Relaxed structures from a DFT study of cyclo[CH(Si)CHCHCHCH] adsorbed on Si/Ti-terminated Ti5Si3(0001)

They can include metastable forms and reference structures, such as a clean host or a free molecule. Learned potentials proposed many of the starting structures, and made any amorphous part.

A slab (C5H5Si37Ti54, net moment 2.9 μB), relaxed in rev-vdW-DF2 with the first 48 atoms held:
101
Lattice="12.894 0 0 -6.447 11.1665 0 0 0 25" pbc="T T F"
Si 6.447 0.807 6
Si 2.525 1.458 6
Si 10.369 1.458 6
Ti 0 1.858 6
Ti 4.838 2.793 6
Ti 8.056 2.793 6
Si 0 4.529 6
Si 3.922 5.18 6
Si 8.972 5.18 6
Ti 6.447 5.58 6
Ti -1.609 6.515 6
Ti 1.609 6.515 6
Si 6.447 8.251 6
Si -2.525 8.902 6
Si 2.525 8.902 6
Ti 0 9.303 6
Ti -4.838 10.237 6
Ti 4.838 10.237 6
Ti 4.298 0 7.276
Ti 8.596 0 7.276
Ti -2.149 3.722 7.276
Ti 2.149 3.722 7.276
Ti -4.298 7.444 7.276
Ti 4.298 7.444 7.276
Ti 1.609 0.929 8.552
Ti 11.285 0.929 8.552
Ti 6.447 1.864 8.552
Si 3.922 2.264 8.552
Si 8.972 2.264 8.552
Si 0 2.915 8.552
Ti 4.838 4.651 8.552
Ti 8.056 4.651 8.552
Ti 0 5.586 8.552
Si -2.525 5.987 8.552
Si 2.525 5.987 8.552
Si 6.447 6.637 8.552
Ti -1.609 8.373 8.552
Ti 1.609 8.373 8.552
Ti 6.447 9.308 8.552
Si -3.922 9.709 8.552
Si 3.922 9.709 8.552
Si 0 10.36 8.552
Ti 4.298 0 9.829
Ti 8.596 0 9.829
Ti -2.149 3.722 9.829
Ti 2.149 3.722 9.829
Ti -4.298 7.444 9.829
Ti 4.298 7.444 9.829
Ti 0.005 1.785 10.981
Si 3.925 5.197 11.05
Ti 4.872 10.235 11.021
Si 6.451 0.778 11.094
Si 10.349 1.453 11.08
Ti 4.877 2.809 11.08
Ti 8.038 2.805 11.107
Si 9.014 5.196 11.093
Ti 6.467 5.547 11.083
Ti -1.567 6.535 11.064
Ti 1.58 6.524 11.12
Si 6.448 8.212 11.129
Si -2.562 8.924 11.112
Si 2.566 8.926 11.126
Ti 0.002 9.28 11.071
Ti -4.869 10.254 11.06
Si 2.567 1.474 11.155
Si 0.001 4.467 11.18
Ti 4.325 0.015 12.539
Ti 8.601 0.072 12.546
Ti 10.683 3.64 12.514
Ti 2.282 3.8 12.51
Ti 4.291 7.377 12.539
Ti 8.585 7.415 12.535
Si 0.126 2.893 13.293
Ti -1.547 8.331 13.447
Ti 11.409 0.861 13.533
Ti 6.443 1.836 13.491
Ti 4.851 4.652 13.46
Ti 8.049 4.672 13.475
Ti 1.588 8.362 13.476
Ti 6.46 9.425 13.513
Si 3.894 9.671 13.516
Ti 1.566 0.854 13.632
Si -2.493 5.985 13.617
Si -3.874 9.671 13.574
Si 3.954 2.272 13.677
Ti 0.004 5.484 13.655
Si 6.442 6.631 13.69
Si 0.015 10.329 13.668
Si 8.903 2.294 13.77
Si 2.487 6.02 13.772
Si -1.272 3.624 15.005
C 6.382 11.149 15.254
H 6.363 10.057 15.54
C 11.607 0.754 15.666
C 1.069 0.747 15.865
H 2.092 0.366 15.979
H 10.773 0.215 16.122
C -0.845 2.048 16.278
C 0.624 1.948 16.366
H 1.266 2.725 16.785
H -1.331 2.346 17.219

A slab (C5H5Si37Ti54, net moment 0.7 μB), relaxed in rev-vdW-DF2 with the first 48 atoms held:
101
Lattice="12.894 0 0 -6.447 11.1665 0 0 0 25" pbc="T T F"
Si 6.447 0.807 6
Si 2.525 1.458 6
Si 10.369 1.458 6
Ti 0 1.858 6
Ti 4.838 2.793 6
Ti 8.056 2.793 6
Si 0 4.529 6
Si 3.922 5.18 6
Si 8.972 5.18 6
Ti 6.447 5.58 6
Ti -1.609 6.515 6
Ti 1.609 6.515 6
Si 6.447 8.251 6
Si -2.525 8.902 6
Si 2.525 8.902 6
Ti 0 9.303 6
Ti -4.838 10.237 6
Ti 4.838 10.237 6
Ti 4.298 0 7.276
Ti 8.596 0 7.276
Ti -2.149 3.722 7.276
Ti 2.149 3.722 7.276
Ti -4.298 7.444 7.276
Ti 4.298 7.444 7.276
Ti 1.609 0.929 8.552
Ti 11.285 0.929 8.552
Ti 6.447 1.864 8.552
Si 3.922 2.264 8.552
Si 8.972 2.264 8.552
Si 0 2.915 8.552
Ti 4.838 4.651 8.552
Ti 8.056 4.651 8.552
Ti 0 5.586 8.552
Si -2.525 5.987 8.552
Si 2.525 5.987 8.552
Si 6.447 6.637 8.552
Ti -1.609 8.373 8.552
Ti 1.609 8.373 8.552
Ti 6.447 9.308 8.552
Si -3.922 9.709 8.552
Si 3.922 9.709 8.552
Si 0 10.36 8.552
Ti 4.298 0 9.829
Ti 8.596 0 9.829
Ti -2.149 3.722 9.829
Ti 2.149 3.722 9.829
Ti -4.298 7.444 9.829
Ti 4.298 7.444 9.829
Ti 4.874 2.818 11.035
Ti 6.434 5.538 11.04
Si 6.452 0.784 11.114
Si 2.572 1.488 11.134
Si 10.339 1.461 11.095
Ti -0.003 1.836 11.116
Ti 8.047 2.806 11.076
Si 0.015 4.509 11.067
Si 3.876 5.206 11.145
Si 8.978 5.202 11.115
Ti -1.592 6.514 11.116
Ti 1.568 6.552 11.088
Si 6.454 8.2 11.127
Si -2.542 8.909 11.088
Si 2.545 8.932 11.08
Ti 0.001 9.284 11.089
Ti 4.866 10.249 11.094
Ti -4.846 10.252 11.082
Ti -2.131 3.734 12.348
Ti 2.1 3.758 12.541
Ti -4.235 7.445 12.546
Ti 4.24 7.496 12.524
Ti -2.126 11.125 12.534
Ti 2.141 11.162 12.553
Ti 6.454 9.397 13.434
Ti 1.585 0.892 13.478
Ti 11.268 0.955 13.499
Ti 6.44 1.983 13.502
Si 3.881 2.242 13.512
Ti 0.015 5.542 13.485
Si 6.428 6.744 13.492
Ti -1.591 8.363 13.475
Ti 1.627 8.398 13.47
Si 8.994 2.282 13.591
Ti 4.881 4.633 13.584
Ti 7.937 4.653 13.585
Si 0.016 2.88 13.729
Si -2.498 5.97 13.722
Si 2.5 6.016 13.665
Si -3.933 9.721 13.702
Si 3.954 9.752 13.713
Si 0.001 10.346 13.696
Si -1.987 3.694 14.922
C 6.379 3.575 15.395
H 6.391 2.493 15.656
C 5.195 4.368 15.78
C 7.545 4.394 15.782
H 4.201 3.975 15.995
C 5.626 5.687 15.973
C 7.074 5.707 15.967
H 8.505 4.011 16.127
H 4.995 6.538 16.225
H 7.682 6.565 16.249

A slab (C5H5Si37Ti54, net moment 1 μB), relaxed in rev-vdW-DF2 with the first 48 atoms held:
101
Lattice="12.894 0 0 -6.447 11.1665 0 0 0 25" pbc="T T F"
Si 6.447 0.807 6
Si 2.525 1.458 6
Si 10.369 1.458 6
Ti 0 1.858 6
Ti 4.838 2.793 6
Ti 8.056 2.793 6
Si 0 4.529 6
Si 3.922 5.18 6
Si 8.972 5.18 6
Ti 6.447 5.58 6
Ti -1.609 6.515 6
Ti 1.609 6.515 6
Si 6.447 8.251 6
Si -2.525 8.902 6
Si 2.525 8.902 6
Ti 0 9.303 6
Ti -4.838 10.237 6
Ti 4.838 10.237 6
Ti 4.298 0 7.276
Ti 8.596 0 7.276
Ti -2.149 3.722 7.276
Ti 2.149 3.722 7.276
Ti -4.298 7.444 7.276
Ti 4.298 7.444 7.276
Ti 1.609 0.929 8.552
Ti 11.285 0.929 8.552
Ti 6.447 1.864 8.552
Si 3.922 2.264 8.552
Si 8.972 2.264 8.552
Si 0 2.915 8.552
Ti 4.838 4.651 8.552
Ti 8.056 4.651 8.552
Ti 0 5.586 8.552
Si -2.525 5.987 8.552
Si 2.525 5.987 8.552
Si 6.447 6.637 8.552
Ti -1.609 8.373 8.552
Ti 1.609 8.373 8.552
Ti 6.447 9.308 8.552
Si -3.922 9.709 8.552
Si 3.922 9.709 8.552
Si 0 10.36 8.552
Ti 4.298 0 9.829
Ti 8.596 0 9.829
Ti -2.149 3.722 9.829
Ti 2.149 3.722 9.829
Ti -4.298 7.444 9.829
Ti 4.298 7.444 9.829
Ti 4.859 2.808 11.023
Ti 6.452 5.549 11.038
Si 6.444 0.771 11.07
Si 2.566 1.476 11.123
Si 10.335 1.48 11.096
Ti 0.005 1.817 11.089
Ti 8.008 2.825 11.111
Si -0.003 4.486 11.098
Si 3.899 5.197 11.128
Si 9.004 5.204 11.138
Ti -1.565 6.528 11.064
Ti 1.585 6.528 11.086
Si 6.449 8.207 11.116
Si -2.527 8.906 11.053
Si 2.558 8.924 11.094
Ti 0.013 9.273 11.072
Ti -4.85 10.246 11.087
Ti 4.871 10.257 11.086
Ti 8.605 0.031 12.543
Ti 2.133 3.733 12.541
Ti -4.236 7.5 12.512
Ti 4.28 7.464 12.539
Ti -2.165 11.087 12.523
Ti 10.712 3.702 12.559
Ti 1.592 0.922 13.475
Ti 11.246 0.954 13.485
Ti 6.369 1.719 13.478
Ti 5.028 4.564 13.47
Ti 0.055 5.558 13.471
Ti 1.65 8.348 13.469
Ti -1.611 8.389 13.451
Ti 6.443 9.355 13.451
Si 3.892 2.23 13.555
Ti 8.148 4.833 13.645
Si -2.412 6.034 13.629
Si 6.456 6.691 13.551
Si 8.859 2.32 13.742
Si -0.009 2.881 13.681
Si 2.554 5.978 13.683
Si -3.97 9.735 13.746
Si 3.947 9.741 13.686
Si 0.021 10.277 13.659
Si 6.854 3.283 15.203
H 8.57 6.949 15.883
H 9.43 4.422 16.14
C 8.414 4.779 16.308
C 7.983 6.111 16.251
C 6.688 6.198 16.859
H 6.088 7.105 16.92
C 7.348 3.981 16.971
C 6.312 4.955 17.312
H 7.597 3.153 17.642
H 5.371 4.701 17.798

A slab (C5H5Si37Ti54, net moment 0.9 μB), relaxed in rev-vdW-DF2 with the first 48 atoms held:
101
Lattice="12.894 0 0 -6.447 11.1665 0 0 0 25" pbc="T T F"
Si 6.447 0.807 6
Si 2.525 1.458 6
Si 10.369 1.458 6
Ti 0 1.858 6
Ti 4.838 2.793 6
Ti 8.056 2.793 6
Si 0 4.529 6
Si 3.922 5.18 6
Si 8.972 5.18 6
Ti 6.447 5.58 6
Ti -1.609 6.515 6
Ti 1.609 6.515 6
Si 6.447 8.251 6
Si -2.525 8.902 6
Si 2.525 8.902 6
Ti 0 9.303 6
Ti -4.838 10.237 6
Ti 4.838 10.237 6
Ti 4.298 0 7.276
Ti 8.596 0 7.276
Ti -2.149 3.722 7.276
Ti 2.149 3.722 7.276
Ti -4.298 7.444 7.276
Ti 4.298 7.444 7.276
Ti 1.609 0.929 8.552
Ti 11.285 0.929 8.552
Ti 6.447 1.864 8.552
Si 3.922 2.264 8.552
Si 8.972 2.264 8.552
Si 0 2.915 8.552
Ti 4.838 4.651 8.552
Ti 8.056 4.651 8.552
Ti 0 5.586 8.552
Si -2.525 5.987 8.552
Si 2.525 5.987 8.552
Si 6.447 6.637 8.552
Ti -1.609 8.373 8.552
Ti 1.609 8.373 8.552
Ti 6.447 9.308 8.552
Si -3.922 9.709 8.552
Si 3.922 9.709 8.552
Si 0 10.36 8.552
Ti 4.298 0 9.829
Ti 8.596 0 9.829
Ti -2.149 3.722 9.829
Ti 2.149 3.722 9.829
Ti -4.298 7.444 9.829
Ti 4.298 7.444 9.829
Ti 6.45 5.526 11.047
Si 6.449 0.77 11.103
Si 2.548 1.46 11.076
Si 10.341 1.477 11.122
Ti -0.001 1.868 11.12
Ti 4.881 2.821 11.103
Ti 8.037 2.8 11.053
Si -0.022 4.536 11.08
Si 9.006 5.188 11.106
Ti -1.595 6.543 11.095
Ti 1.568 6.55 11.075
Si 6.446 8.19 11.116
Si -2.558 8.911 11.079
Si 2.546 8.93 11.074
Ti -0.006 9.274 11.079
Ti -4.868 10.234 11.075
Ti 4.88 10.254 11.103
Si 3.887 5.215 11.172
Ti 2.086 3.721 12.383
Ti -4.286 7.426 12.541
Ti 4.272 7.511 12.52
Ti -2.159 11.105 12.509
Ti 2.144 11.137 12.545
Ti -2.104 3.735 12.559
Ti 1.472 0.836 13.379
Ti 7.97 4.606 13.442
Ti 1.547 8.413 13.44
Ti 11.295 0.918 13.497
Ti 6.447 1.968 13.461
Si 3.779 2.185 13.501
Si 6.4 6.631 13.538
Ti -1.611 8.372 13.459
Ti 6.433 9.299 13.484
Si 8.971 2.262 13.598
Ti -0.012 5.561 13.568
Si 2.49 6.067 13.555
Ti 4.762 4.61 13.708
Si -2.527 5.989 13.687
Si -3.959 9.704 13.694
Si 3.939 9.74 13.731
Si -0.023 10.379 13.681
Si -0.01 2.878 13.82
Si 1.816 4.191 14.876
C 4.408 2.785 15.348
C 5.812 3.402 15.322
H 6.692 2.792 15.624
H 4.372 1.815 15.86
C 5.669 4.733 15.881
C 3.446 3.833 15.986
C 4.321 5.064 16.034
H 6.501 5.385 16.146
H 3.971 6.028 16.4
H 3.112 3.528 16.995

A slab (C5H5Si37Ti54, net moment 1.8 μB), relaxed in rev-vdW-DF2 with the first 48 atoms held:
101
Lattice="12.894 0 0 -6.447 11.1665 0 0 0 25" pbc="T T F"
Si 6.447 0.807 6
Si 2.525 1.458 6
Si 10.369 1.458 6
Ti 0 1.858 6
Ti 4.838 2.793 6
Ti 8.056 2.793 6
Si 0 4.529 6
Si 3.922 5.18 6
Si 8.972 5.18 6
Ti 6.447 5.58 6
Ti -1.609 6.515 6
Ti 1.609 6.515 6
Si 6.447 8.251 6
Si -2.525 8.902 6
Si 2.525 8.902 6
Ti 0 9.303 6
Ti -4.838 10.237 6
Ti 4.838 10.237 6
Ti 4.298 0 7.276
Ti 8.596 0 7.276
Ti -2.149 3.722 7.276
Ti 2.149 3.722 7.276
Ti -4.298 7.444 7.276
Ti 4.298 7.444 7.276
Ti 1.609 0.929 8.552
Ti 11.285 0.929 8.552
Ti 6.447 1.864 8.552
Si 3.922 2.264 8.552
Si 8.972 2.264 8.552
Si 0 2.915 8.552
Ti 4.838 4.651 8.552
Ti 8.056 4.651 8.552
Ti 0 5.586 8.552
Si -2.525 5.987 8.552
Si 2.525 5.987 8.552
Si 6.447 6.637 8.552
Ti -1.609 8.373 8.552
Ti 1.609 8.373 8.552
Ti 6.447 9.308 8.552
Si -3.922 9.709 8.552
Si 3.922 9.709 8.552
Si 0 10.36 8.552
Ti 4.298 0 9.829
Ti 8.596 0 9.829
Ti -2.149 3.722 9.829
Ti 2.149 3.722 9.829
Ti -4.298 7.444 9.829
Ti 4.298 7.444 9.829
Ti 4.881 10.248 11.04
Ti -4.877 10.257 11.035
Si 6.45 0.789 11.088
Si 2.543 1.474 11.113
Si 10.346 1.453 11.116
Ti -0.007 1.844 11.077
Ti 4.854 2.804 11.09
Ti 8.048 2.809 11.116
Si 0.013 4.502 11.095
Si 3.885 5.183 11.081
Si 8.982 5.203 11.067
Ti 6.436 5.527 11.089
Ti -1.588 6.525 11.115
Ti 1.585 6.535 11.092
Si 6.448 8.2 11.144
Si -2.574 8.928 11.134
Si 2.567 8.934 11.127
Ti -0.008 9.288 11.083
Ti 10.727 3.731 12.348
Ti 4.324 0.042 12.534
Ti 8.564 0.054 12.546
Ti 4.286 7.369 12.524
Ti 8.589 7.384 12.541
Ti 2.158 3.715 12.553
Ti 1.532 8.335 13.435
Ti 1.513 0.865 13.502
Ti 6.448 1.885 13.474
Ti 4.808 4.655 13.469
Ti 8.09 4.687 13.486
Ti -0.012 5.562 13.498
Ti -1.565 8.372 13.478
Si 3.842 9.64 13.493
Si -3.88 9.684 13.509
Ti 11.344 0.827 13.586
Si -0.026 2.927 13.593
Ti 6.443 9.356 13.585
Si 3.936 2.273 13.699
Si 8.973 2.296 13.722
Si -2.5 6.019 13.728
Si 2.474 5.992 13.71
Si 6.435 6.6 13.669
Si -0.004 10.343 13.703
Si -2.194 3.879 14.921
C 0.171 0.015 15.397
H 1.101 0.569 15.655
C 11.772 0.614 15.785
C 6.525 9.76 15.781
H 7.364 9.095 15.989
C 5.168 9.473 15.979
C 4.426 10.716 15.974
H 11.623 1.638 16.13
H 4.749 8.501 16.233
H 3.38 10.812 16.259
